Relaxed crystal structures

Ba6Ga2O8(O2) (I4/m), relaxed in r2SCAN:
{"group": "I4/m", "cell": {"a": 7.403, "c": 11.757}, "sites": [["Ba", "4e", 0, 0, 0.2312], ["Ba", "8h", 0.1857, 0.3375, 0], ["Ga", "4d", 0, 0.5, 0.25], ["O", "4e", 0, 0, 0.4382], ["O", "16i", 0.0925, 0.6715, 0.1459]]}

Ga3O3N (R-3m), relaxed in PBEsol:
{"group": "R-3m", "cell": {"a": 5.85, "c": 14.584}, "sites": [["Ga", "3a", 0, 0, 0], ["Ga", "6c", 0, 0, 0.3626], ["Ga", "9d", 0.5, 0, 0.5], ["O", "18h", 0.1598, 0.8402, 0.0805], ["N", "6c", 0, 0, 0.2325]]}
